Relaxed structures: Fm-3m ThGe(100) on P63/mmc Ho(0001)

3 cells of ThGe(100) on 5 of Ho(0001), with [001] along [1-100]; the film is strained by +2.5% and −1.4% in the plane and +0.1% along its normal. The learned potential PET-MAD placed the film on the substrate, for up to three pairs of terminations. DFT then relaxed up to 6 Å on each side of the interface, with the rest of the substrate held and the rest of the film rigid, and the same atoms of each slab alone.

The interface (12 Ge, 25 Ho and 12 Th atoms), relaxed in r2SCAN+rVV10:
49
Lattice="0 6.2262 0 -8.9868 -3.1131 0 0 0 38.4" pbc="T T F"
Ho -7.189 -2.088 7.544
Ho -5.392 1.025 7.544
Ho -1.797 1.025 7.544
Ho -3.594 4.138 7.544
Ho 0 4.138 7.544
Ho -5.392 -1.041 10.301
Ho -7.189 2.073 10.301
Ho -3.594 2.073 10.301
Ho 0.001 2.072 10.301
Ho -1.797 5.186 10.301
Ho -7.189 -2.075 13.174
Ho -5.392 1.038 13.174
Ho -1.797 1.038 13.174
Ho -3.595 4.151 13.174
Ho 0 4.151 13.174
Ho -0.004 2.114 15.95
Ho -5.421 -0.979 15.957
Ho -7.187 2.131 15.95
Ho -3.576 2.134 15.956
Ho -1.804 5.246 15.95
Ho -8.985 0.99 18.671
Ho -5.348 1.11 18.731
Ho -3.645 4.227 18.725
Ho -7.28 -2.072 18.808
Ho -1.714 1.045 18.799
Ge -0.022 2.431 21.135
Ge -3.027 -0.472 21.219
Ge -5.998 2.639 21.216
Th -6.01 -0.514 21.692
Th -3.015 2.597 21.688
Th -0.021 5.616 21.682
Th -3.023 -0.531 24.497
Th -6.008 2.581 24.493
Th -0.016 2.583 24.491
Ge -6.014 -0.533 24.563
Ge -3.01 2.583 24.563
Ge -0.022 5.706 24.56
Th -6.01 -0.533 27.527
Ge -3.018 -0.531 27.54
Ge -6.013 2.582 27.54
Th -3.015 2.58 27.527
Ge -0.022 2.582 27.54
Th -0.019 5.694 27.527
Th -3.015 -0.535 30.47
Th -6.011 2.578 30.47
Th -0.02 2.578 30.47
Ge -6.009 -0.532 30.641
Ge -3.013 2.582 30.641
Ge -0.018 5.695 30.641

The strained slab of Fm-3m ThGe(100) alone (12 Ge and 12 Th atoms), relaxed in r2SCAN+rVV10:
24
Lattice="0 6.2262 0 -8.9868 -3.1131 0 0 0 22.4" pbc="T T F"
Ge -3.01 -0.535 6.624
Ge -6.006 2.577 6.624
Ge -0.015 2.578 6.624
Th -6.006 -0.537 6.756
Th -3.01 2.577 6.756
Th -0.015 5.69 6.756
Ge -6.005 -0.537 9.692
Th -3.01 -0.537 9.676
Th -6.005 2.576 9.676
Ge -3.01 2.577 9.692
Th -0.014 2.576 9.676
Ge -0.014 5.69 9.692
Th -6.004 -0.538 12.695
Ge -3.011 -0.537 12.708
Ge -6.007 2.577 12.708
Th -3.008 2.575 12.695
Ge -0.015 2.576 12.708
Th -0.013 5.688 12.695
Th -3.009 -0.54 15.637
Th -6.004 2.573 15.637
Th -0.013 2.573 15.637
Ge -6.002 -0.537 15.808
Ge -3.006 2.576 15.808
Ge -0.011 5.689 15.808
